Relaxed surfaces of YB4 (P4/mbm)

Miller indices refer to the conventional cell with roughly a = 7.1 Å, c = 4.0 Å. A slab's termination, or an adsorbate's site, needn't be the most stable one. Unless it was free, the lattice is the bulk crystal's, which may come from another functional.

A (111) slab with Y2 beyond the crystal's formula (64 B and 18 Y atoms), relaxed in r2SCAN:
82
Lattice="8.1603 0 0 1.9781 7.9169 0 0 0 27.8494" pbc="T T F"
Y 4.064 3.952 7.902
Y 9.888 6.943 7.902
B 1.868 2.746 8.18
B 8.186 5.105 8.18
B 3.116 1.656 8.399
B 7.431 6.58 8.399
B 1.543 1.176 8.506
B 6.584 5.171 8.506
B 1.486 4.346 8.583
Y 7.402 2.594 8.972
B 5.739 0.17 9.139
B 4.647 1.568 9.139
Y 5.099 7.168 9.638
B 2.656 5.26 9.683
B 0.716 0.525 9.79
B 5.752 4.526 9.79
B 7.187 0.116 10.103
B 4.946 2.986 10.103
B 4.089 4.568 10.354
B 2.331 6.818 10.354
Y 2.222 2.578 10.862
Y 8.109 5.49 10.862
B 8.055 1.262 11.198
B 6.268 3.551 11.198
B 1.218 0.064 11.431
B 5.427 5.124 11.431
B 4.591 3.603 11.714
B 9.677 7.539 11.714
B 7.742 2.86 11.779
Y 5.344 0.987 11.957
B 2.682 0.026 12.332
B 5.745 6.555 12.332
Y 3.075 5.587 12.787
B 8.818 3.7 12.913
B 3.804 2.975 12.991
B 8.878 6.928 12.991
B 2.979 1.452 13.25
B 7.2 6.497 13.25
B 2.122 3.022 13.503
B 8.515 5.285 13.503
Y 0.27 1.056 13.925
Y 6.16 3.965 13.925
B 4.308 2 14.346
B 8.053 7.653 14.346
B 3.451 3.57 14.6
B 9.369 6.441 14.6
B 5.772 1.321 14.936
B 2.626 2.046 14.858
B 7.691 6.01 14.858
Y 5.333 7.351 15.062
B 3.748 4.995 15.517
B 2.664 6.383 15.517
Y 1.086 4.034 15.892
B 1.839 1.418 16.136
B 6.848 2.161 16.07
B 6.891 5.399 16.136
B 5.212 4.957 16.419
B 2.982 7.814 16.419
B 8.322 1.47 16.652
B 6.535 3.759 16.652
Y 4.208 2.443 16.987
Y 8.46 7.448 16.987
B 2.341 0.454 17.495
B 6.077 6.12 17.495
B 1.484 2.035 17.746
B 7.403 4.905 17.746
B 0.678 0.495 18.059
B 5.714 4.496 18.059
Y 3.309 5.77 18.211
B 5.752 7.678 18.166
B 1.783 3.453 18.711
B 8.851 4.851 18.711
Y 7.189 2.427 18.877
B 4.944 0.675 19.267
B 4.887 3.845 19.343
B 9.984 7.767 19.343
B 3.314 3.365 19.45
B 9.137 6.358 19.45
B 4.562 2.275 19.669
B 8.382 7.833 19.669
Y 2.366 1.069 19.948
Y 6.68 5.995 19.948

A (111) slab with Y4 beyond the crystal's formula (64 B and 20 Y atoms), relaxed in r2SCAN:
84
Lattice="8.1603 0 0 1.9781 7.9169 0 0 0 30.1323" pbc="T T F"
Y 4.426 0.27 8.097
Y 4.064 3.996 9.018
Y 1.771 6.932 9.018
B 1.852 2.747 9.349
B 8.183 5.089 9.349
B 3.121 1.714 9.532
B 7.489 6.571 9.532
B 1.527 1.147 9.589
B 6.552 5.162 9.589
B 1.473 4.337 9.771
Y 7.377 2.574 10.038
B 5.752 0.18 10.321
B 4.66 1.579 10.321
B 0.737 0.531 10.927
B 5.763 4.545 10.927
B 2.633 5.242 10.883
Y 5.02 7.106 10.886
B 7.198 0.131 11.244
B 4.963 2.993 11.244
B 4.093 4.562 11.505
B 2.327 6.823 11.505
Y 2.231 2.573 11.982
Y 8.106 5.5 11.982
B 8.063 1.276 12.335
B 6.283 3.555 12.335
B 1.204 0.07 12.589
B 5.429 5.11 12.589
B 7.747 2.864 12.926
B 4.607 3.584 12.854
B 9.663 7.559 12.854
Y 5.35 0.991 13.104
B 2.669 0.016 13.501
B 5.731 6.544 13.501
Y 3.073 5.586 13.913
B 8.826 3.706 14.042
B 3.809 2.963 14.132
B 8.867 6.936 14.132
B 2.975 1.446 14.4
B 7.193 6.494 14.4
B 2.128 3.026 14.635
B 8.521 5.289 14.635
Y 0.269 1.058 15.066
Y 6.161 3.963 15.066
B 4.302 1.995 15.497
B 8.047 7.649 15.497
B 3.455 3.575 15.732
B 9.375 6.444 15.732
B 2.621 2.059 16
B 7.702 6.002 16
B 5.765 1.315 16.09
Y 5.335 7.352 16.219
B 3.761 5.006 16.631
B 2.677 6.394 16.631
Y 1.081 4.03 17.028
B 6.843 2.158 17.207
B 1.823 1.437 17.279
B 6.905 5.379 17.279
B 5.226 4.951 17.543
B 2.979 7.828 17.543
B 8.307 1.466 17.798
B 6.527 3.746 17.798
Y 4.199 2.448 18.15
Y 8.462 7.438 18.15
B 2.337 0.459 18.627
B 6.081 6.115 18.627
B 1.467 2.028 18.888
B 7.393 4.89 18.888
B 0.667 0.477 19.205
B 5.693 4.49 19.205
Y 3.389 5.832 19.246
B 5.775 7.696 19.249
B 1.77 3.443 19.811
B 8.838 4.841 19.811
Y 7.214 2.447 20.094
B 4.957 0.685 20.361
B 4.903 3.874 20.543
B 10.017 7.776 20.543
B 3.309 3.307 20.6
B 9.08 6.367 20.6
B 4.578 2.274 20.783
B 8.385 7.849 20.783
Y 2.366 1.025 21.114
Y 6.637 6.006 21.114
Y 2.004 4.751 22.035

A (111) slab with B2Y2 beyond the crystal's formula (66 B and 18 Y atoms), relaxed in r2SCAN:
84
Lattice="8.1603 0 0 1.9781 7.9169 0 0 0 28.7037" pbc="T T F"
Y 9.059 3.888 7.882
B 7.64 1.791 8.404
B 6.68 3.019 8.404
Y 5.018 0.732 8.639
B 2.734 2.158 8.638
B 7.826 6.088 8.638
B 1.042 1.602 8.946
B 6.876 4.581 8.946
B 4.599 6.778 8.964
B 2.357 0.474 9.166
B 6.1 6.13 9.166
Y 4.215 4.148 9.663
Y 1.955 7.042 9.663
B 1.889 2.809 10.078
B 8.252 5.11 10.078
B 3.193 1.648 10.297
B 7.442 6.656 10.297
B 1.531 1.17 10.554
B 1.547 4.394 10.638
B 6.576 5.16 10.554
Y 7.311 2.523 10.92
B 5.727 0.176 11.221
B 4.65 1.555 11.221
Y 5.078 7.152 11.67
B 0.722 0.538 11.834
B 5.766 4.529 11.834
B 2.629 5.239 11.753
B 7.2 0.115 12.11
B 4.948 2.999 12.11
B 4.091 4.569 12.355
B 2.334 6.819 12.355
Y 2.239 2.597 12.805
Y 8.132 5.501 12.805
B 8.058 1.27 13.205
B 6.276 3.552 13.205
B 1.213 0.065 13.45
B 5.426 5.119 13.45
B 4.596 3.6 13.714
B 9.676 7.544 13.714
B 7.751 2.867 13.784
Y 5.336 0.981 13.928
B 2.673 0.019 14.352
B 5.736 6.547 14.352
Y 3.072 5.585 14.776
B 8.817 3.699 14.919
B 3.813 2.966 14.99
B 8.871 6.938 14.99
B 2.982 1.447 15.254
B 7.195 6.5 15.254
B 2.132 3.014 15.499
B 8.51 5.296 15.499
Y 0.276 1.064 15.898
Y 6.169 3.968 15.898
B 4.318 1.996 16.349
B 8.053 7.663 16.349
B 3.46 3.566 16.594
B 9.368 6.451 16.594
B 2.642 2.037 16.869
B 7.686 6.028 16.869
B 5.779 1.327 16.951
Y 5.308 7.331 17.034
B 3.758 5.011 17.482
B 2.681 6.39 17.482
Y 1.097 4.043 17.783
B 1.832 1.406 18.15
B 6.861 2.172 18.065
B 6.877 5.395 18.15
B 5.215 4.918 18.407
B 2.944 7.826 18.407
B 8.316 1.456 18.626
B 6.52 3.757 18.626
Y 4.193 2.418 19.04
Y 8.432 7.441 19.04
B 2.308 0.436 19.537
B 6.051 6.092 19.537
B 5.787 7.705 19.74
B 1.532 1.985 19.758
B 7.366 4.964 19.758
B 0.582 0.478 20.066
B 5.674 4.408 20.066
Y 3.391 5.834 20.065
B 1.728 3.546 20.3
B 8.929 4.775 20.3
Y 7.51 2.678 20.821

A (111) slab with B8 beyond the crystal's formula (64 B and 14 Y atoms), relaxed in r2SCAN:
78
Lattice="8.1603 0 0 1.9781 7.9169 0 0 0 26.9881" pbc="T T F"
B 1.837 2.768 7.908
B 8.2 5.07 7.908
B 1.558 1.187 8.104
B 3.097 1.615 8.113
B 6.598 5.183 8.104
B 7.387 6.572 8.113
Y 7.347 2.551 8.417
B 1.378 4.262 8.397
B 5.66 0.137 8.815
B 4.596 1.499 8.815
Y 5.03 7.114 9.133
B 0.64 0.45 9.268
B 5.661 4.47 9.268
B 2.523 5.156 9.545
B 7.155 0.093 9.672
B 4.916 2.961 9.672
B 4.056 4.535 9.913
B 2.292 6.794 9.913
Y 2.205 2.598 10.456
Y 8.125 5.468 10.456
B 8.055 1.258 10.738
B 6.264 3.552 10.738
B 1.199 0.069 10.96
B 5.426 5.105 10.96
B 7.732 2.851 11.338
B 4.61 3.586 11.269
B 9.666 7.562 11.269
Y 5.338 0.982 11.48
B 2.667 0.019 11.884
B 5.734 6.541 11.884
Y 3.09 5.599 12.357
B 8.824 3.705 12.451
B 3.817 2.979 12.568
B 8.884 6.939 12.568
B 2.984 1.443 12.817
B 7.193 6.503 12.817
B 2.128 3.034 13.077
B 8.529 5.288 13.077
Y 8.42 1.07 13.494
Y 6.17 3.952 13.494
B 4.302 1.987 13.911
B 8.04 7.65 13.911
B 3.446 3.578 14.171
B 9.376 6.435 14.171
B 2.613 2.043 14.42
B 7.684 5.999 14.42
B 5.766 1.317 14.537
Y 5.318 7.339 14.631
B 3.763 5.002 15.104
B 2.674 6.397 15.104
Y 1.093 4.039 15.509
B 6.859 2.17 15.65
B 1.82 1.435 15.719
B 6.903 5.376 15.719
B 5.231 4.953 16.028
B 2.982 7.833 16.028
B 8.327 1.47 16.25
B 6.535 3.764 16.25
Y 4.225 2.423 16.532
Y 8.444 7.47 16.532
B 2.374 0.486 17.075
B 6.116 6.144 17.075
B 1.514 2.06 17.316
B 7.435 4.928 17.316
B 5.885 7.782 17.443
B 0.769 0.551 17.72
B 5.79 4.571 17.72
Y 3.378 5.824 17.855
B 1.834 3.522 18.173
B 8.931 4.884 18.173
B 5.052 0.759 18.591
Y 7.243 2.47 18.571
B 3.333 3.406 18.875
B 4.872 3.835 18.884
B 9.181 6.366 18.875
B 9.97 7.755 18.884
B 4.593 2.253 19.08
B 8.368 7.868 19.08

A (111) slab (64 B and 16 Y atoms), relaxed in r2SCAN with the first 30 atoms held:
80
Lattice="8.1603 0 0 1.9781 7.9169 0 0 0 27.4187" pbc="T T F"
B 1.21 0.071 11.459
B 5.431 5.116 11.459
B 4.606 3.597 11.719
B 9.675 7.555 11.719
B 7.745 2.862 11.808
Y 5.329 0.975 11.929
B 2.676 0.015 12.356
B 5.733 6.55 12.356
Y 3.079 5.591 12.783
B 8.824 3.704 12.904
B 3.802 2.969 12.993
B 8.871 6.928 12.993
B 2.977 1.45 13.253
B 7.198 6.495 13.253
B 2.129 3.027 13.494
B 8.522 5.29 13.494
Y 8.42 1.07 13.925
Y 6.171 3.951 13.925
B 4.301 1.994 14.355
B 8.046 7.648 14.355
B 3.453 3.571 14.597
B 9.371 6.443 14.597
B 5.767 1.317 14.946
B 2.628 2.052 14.856
B 7.697 6.011 14.856
Y 5.329 7.347 15.066
B 3.755 5.006 15.493
B 2.676 6.388 15.493
Y 1.101 4.046 15.921
B 6.846 2.16 16.041
Y 4.076 3.958 7.92
Y 1.737 6.953 7.92
B 1.876 2.753 8.185
B 8.194 5.112 8.185
B 3.123 1.661 8.401
B 7.438 6.585 8.401
B 1.551 1.186 8.524
B 6.595 5.176 8.524
B 1.492 4.351 8.601
Y 7.409 2.599 8.985
B 5.741 0.175 9.146
B 4.653 1.569 9.146
B 2.666 5.268 9.696
Y 5.093 7.163 9.662
B 0.723 0.532 9.802
B 5.761 4.531 9.802
B 7.19 0.128 10.109
B 4.958 2.986 10.109
B 4.099 4.571 10.365
B 2.337 6.827 10.365
Y 2.225 2.582 10.866
Y 8.113 5.492 10.866
B 8.055 1.272 11.207
B 6.278 3.548 11.207
B 1.82 1.439 16.146
B 6.906 5.376 16.146
B 5.226 4.958 16.437
B 2.986 7.827 16.437
B 8.319 1.465 16.659
B 6.529 3.758 16.659
Y 4.221 2.415 16.96
Y 8.435 7.468 16.96
B 2.365 0.481 17.496
B 6.11 6.136 17.496
B 1.502 2.053 17.737
B 7.425 4.918 17.737
B 5.884 7.781 17.857
B 0.75 0.545 18.128
B 5.78 4.554 18.128
Y 3.361 5.811 18.281
B 1.82 3.516 18.593
B 8.922 4.872 18.593
B 5.045 0.753 19.032
Y 7.229 2.459 19
B 3.321 3.394 19.311
B 4.857 3.825 19.29
B 9.167 6.358 19.311
B 9.957 7.743 19.29
B 4.561 2.241 19.514
B 8.349 7.84 19.514

A (001) slab (48 B and 12 Y atoms), relaxed in r2SCAN:
60
Lattice="7.1027 0 0 0 7.1027 0 0 0 27.353" pbc="T T F"
Y 5.797 2.243 8.004
Y 4.857 5.794 8.004
B 7.048 0.025 8.39
B 3.606 3.576 8.39
B 0.3 1.241 9.646
B 3.778 2.313 9.616
B 2.279 3.293 9.561
B 3.251 4.793 9.646
B 6.876 5.864 9.616
B 1.272 6.845 9.561
B 5.88 0.272 9.749
B 4.189 0.626 9.732
B 0.6 2.957 9.728
B 4.774 3.824 9.749
B 6.465 4.178 9.732
B 2.951 6.509 9.728
B 3.485 3.534 10.834
B 0.067 7.085 10.834
Y 2.258 1.294 11.672
Y 5.804 2.26 11.714
Y 1.293 4.845 11.672
Y 4.85 5.811 11.714
B 3.519 3.542 12.476
B 0.033 7.094 12.476
B 5.856 0.274 13.656
B 4.171 0.62 13.673
B 0.274 1.246 13.678
B 3.825 2.306 13.675
B 0.619 2.931 13.68
B 2.305 3.277 13.697
B 4.798 3.826 13.656
B 6.483 4.171 13.673
B 3.278 4.797 13.678
B 6.829 5.857 13.675
B 2.932 6.483 13.68
B 1.246 6.828 13.697
B 7.07 0.009 14.877
B 3.584 3.56 14.877
Y 2.253 1.291 15.639
Y 1.298 4.843 15.639
Y 5.809 2.258 15.681
Y 4.845 5.809 15.681
B 7.036 0.017 16.519
B 3.618 3.569 16.519
B 4.151 0.594 17.625
B 0.637 2.925 17.621
B 2.329 3.279 17.604
B 6.503 4.145 17.625
B 2.914 6.476 17.621
B 1.223 6.83 17.604
B 0.227 1.239 17.737
B 3.851 2.31 17.707
B 3.324 4.79 17.737
B 6.803 5.861 17.707
B 5.831 0.258 17.792
B 4.823 3.809 17.792
B 3.497 3.526 18.963
B 0.055 7.078 18.963
Y 2.246 1.309 19.349
Y 1.305 4.86 19.349

A (100) slab (32 B and 8 Y atoms), relaxed in r2SCAN:
40
Lattice="4.0177 0 0 0 7.1027 0 0 0 28.5383" pbc="T T F"
Y 0 4.971 7.702
B 2.009 6.679 7.686
B 2.009 1.219 8.544
B 2.009 2.878 8.573
B 0.819 7.095 8.876
B 3.198 7.095 8.876
B 2.009 5.86 9.275
B 2.009 4.18 9.582
B 2.009 0.248 10.171
Y 0 2.209 10.202
Y 0 5.828 11.213
B 2.009 3.84 11.268
B 2.009 0.646 11.859
B 2.009 2.319 12.234
B 0.815 3.564 12.493
B 3.203 3.564 12.493
B 2.009 4.814 12.776
B 2.009 6.502 13.103
B 2.009 3.3 13.748
Y 0 1.315 13.787
Y 0 4.867 14.751
B 2.009 6.851 14.791
B 2.009 2.951 15.435
B 2.009 1.263 15.763
B 0.815 0.013 16.046
B 3.203 0.013 16.046
B 2.009 5.871 16.304
B 2.009 4.198 16.679
B 2.009 0.289 17.27
Y 0 2.276 17.325
Y 0 5.761 18.336
B 2.009 3.799 18.367
B 2.009 0.629 18.957
B 2.009 2.309 19.263
B 0.819 3.544 19.662
B 3.198 3.544 19.662
B 2.009 4.771 19.994
B 2.009 6.429 19.965
Y 0 1.42 20.836
B 2.009 3.128 20.852
